Relaxed structures: Fm-3m CaS(100) on Fm-3m SrO(100)

4 cells of CaS(100) on 5 of SrO(100), with [01-1] along [01-3]; the film is strained by +1.3% and +1.3% in the plane and −0.2% along its normal. The learned potential PET-MAD placed the film on the substrate, for up to three pairs of terminations. DFT then relaxed up to 6 Å on each side of the interface, with the rest of the substrate held and the rest of the film rigid, and the same atoms of each slab alone.

The interface (28 Ca, 35 O, 28 S and 35 Sr atoms), relaxed in r2SCAN+rVV10:
126
Lattice="3.6408 7.2816 0 -7.2816 3.6408 0 0 0 50.4" pbc="T T F"
Sr 0 0 7.392
Sr -3.641 3.641 7.392
Sr 0 3.641 7.392
Sr -3.641 7.282 7.392
Sr 0 7.282 7.392
O -1.821 1.816 7.462
O -5.462 5.457 7.462
O -1.822 5.457 7.462
O 1.819 5.457 7.462
O -1.822 9.098 7.462
O -0.001 0.001 9.943
Sr -1.82 1.822 9.942
O -3.642 3.642 9.943
O -0.001 3.642 9.943
Sr -5.461 5.463 9.942
Sr -1.82 5.463 9.942
Sr 1.821 5.463 9.942
O -3.642 7.283 9.943
O -0.001 7.283 9.943
Sr -1.82 9.104 9.942
Sr 0 0 12.523
O -1.82 1.82 12.523
Sr -3.641 3.641 12.523
Sr 0 3.641 12.523
O -5.461 5.461 12.523
O -1.82 5.461 12.523
O 1.82 5.461 12.523
Sr -3.641 7.282 12.523
Sr 0 7.282 12.523
O -1.82 9.102 12.523
O 0 0 15.098
Sr -1.82 1.82 15.098
O -3.641 3.641 15.098
O 0 3.641 15.098
Sr -5.461 5.461 15.098
Sr -1.82 5.461 15.098
Sr 1.82 5.461 15.098
O -3.641 7.282 15.098
O 0 7.282 15.098
Sr -1.82 9.102 15.098
Sr 0 0 17.672
O -1.82 1.82 17.672
Sr -3.641 3.641 17.672
Sr 0 3.641 17.672
O -5.461 5.461 17.672
O -1.82 5.461 17.672
O 1.82 5.461 17.672
Sr -3.641 7.282 17.672
Sr 0 7.282 17.672
O -1.82 9.102 17.672
Sr -1.823 1.793 20.239
Sr -5.432 5.459 20.238
Sr -1.845 5.467 20.24
Sr 1.827 5.488 20.239
Sr -1.817 9.102 20.222
O -7.229 3.624 20.275
O -3.654 3.592 20.275
O 0 3.642 20.258
O -3.621 7.333 20.274
O -0.047 7.298 20.274
O -1.778 1.76 22.676
Sr 0.001 3.639 22.7
O -1.875 5.428 22.68
O -5.401 5.502 22.671
O 1.788 5.515 22.675
Sr -3.558 3.608 22.849
Sr -7.237 3.721 22.847
Sr -0.03 7.202 22.853
Sr -3.717 7.323 22.85
O -1.808 9.108 23.317
Ca -1.79 9.116 25.614
S -2.687 2.817 25.972
S -6.4 4.572 25.972
S -0.801 6.386 25.975
S -4.514 8.14 25.975
Ca -3.594 5.477 26.128
Ca 1.858 7.305 26.128
Ca 0.045 3.659 26.22
Ca -2.733 2.744 28.821
Ca -6.324 4.525 28.82
Ca -0.874 6.434 28.822
Ca -4.465 8.215 28.821
S -1.779 9.12 28.813
S 0.042 3.659 28.891
S -3.599 5.479 28.858
S 1.862 7.3 28.858
S -2.689 2.749 31.666
Ca 0.042 3.659 31.666
S -6.33 4.569 31.666
Ca -3.599 5.479 31.666
S -0.868 6.39 31.666
Ca 1.862 7.3 31.666
S -4.509 8.21 31.666
Ca -1.779 9.12 31.666
Ca -2.689 2.749 34.502
S 0.042 3.659 34.502
Ca -6.33 4.569 34.502
S -3.599 5.479 34.502
Ca -0.868 6.39 34.502
S 1.862 7.3 34.502
Ca -4.509 8.21 34.502
S -1.779 9.12 34.502
S -2.689 2.749 37.337
Ca 0.042 3.659 37.337
S -6.33 4.569 37.337
Ca -3.599 5.479 37.337
S -0.868 6.39 37.337
Ca 1.862 7.3 37.337
S -4.509 8.21 37.337
Ca -1.779 9.12 37.337
S 0.041 3.66 40.149
S -3.6 5.481 40.149
S 1.861 7.301 40.149
S -1.78 9.121 40.149
Ca -2.686 2.75 40.184
Ca -6.327 4.571 40.184
Ca -0.866 6.391 40.184
Ca -4.507 8.211 40.184
Ca 0.043 3.659 42.927
Ca -3.598 5.479 42.927
Ca 1.864 7.299 42.927
Ca -1.777 9.12 42.927
S -2.688 2.749 43.01
S -6.328 4.57 43.01
S -0.867 6.39 43.01
S -4.508 8.211 43.01

The strained slab of Fm-3m CaS(100) alone (28 Ca and 28 S atoms), relaxed in r2SCAN+rVV10:
56
Lattice="3.6408 7.2816 0 -7.2816 3.6408 0 0 0 30.24" pbc="T T F"
S -2.686 2.75 6.611
S -6.326 4.571 6.611
S -0.866 6.392 6.611
S -4.507 8.211 6.611
Ca 0.043 3.659 6.697
Ca -3.595 5.482 6.695
Ca 1.866 7.298 6.696
Ca -1.775 9.121 6.695
Ca -2.685 2.75 9.439
Ca -6.327 4.57 9.439
Ca -0.866 6.391 9.439
Ca -4.506 8.211 9.439
S 0.043 3.662 9.472
S -3.596 5.483 9.47
S 1.864 7.303 9.471
S -1.776 9.123 9.47
S -2.685 2.751 12.285
Ca 0.045 3.661 12.285
S -6.326 4.572 12.285
Ca -3.595 5.482 12.285
S -0.865 6.392 12.285
Ca 1.866 7.302 12.285
S -4.505 8.212 12.285
Ca -1.775 9.123 12.285
Ca -2.685 2.751 15.121
S 0.045 3.661 15.121
Ca -6.326 4.572 15.121
S -3.595 5.482 15.121
Ca -0.865 6.392 15.121
S 1.866 7.302 15.121
Ca -4.505 8.212 15.121
S -1.775 9.123 15.121
S -2.685 2.751 17.957
Ca 0.045 3.661 17.957
S -6.326 4.572 17.957
Ca -3.595 5.482 17.957
S -0.865 6.392 17.957
Ca 1.866 7.302 17.957
S -4.505 8.212 17.957
Ca -1.775 9.123 17.957
Ca -2.683 2.752 20.803
S 0.044 3.663 20.768
Ca -6.324 4.573 20.803
S -3.596 5.483 20.768
Ca -0.863 6.393 20.803
S 1.865 7.303 20.768
Ca -4.503 8.214 20.803
S -1.776 9.124 20.768
Ca 0.047 3.661 23.547
Ca -3.594 5.481 23.547
Ca 1.867 7.302 23.547
Ca -1.774 9.122 23.547
S -2.684 2.752 23.63
S -6.325 4.572 23.63
S -0.864 6.393 23.63
S -4.504 8.213 23.63
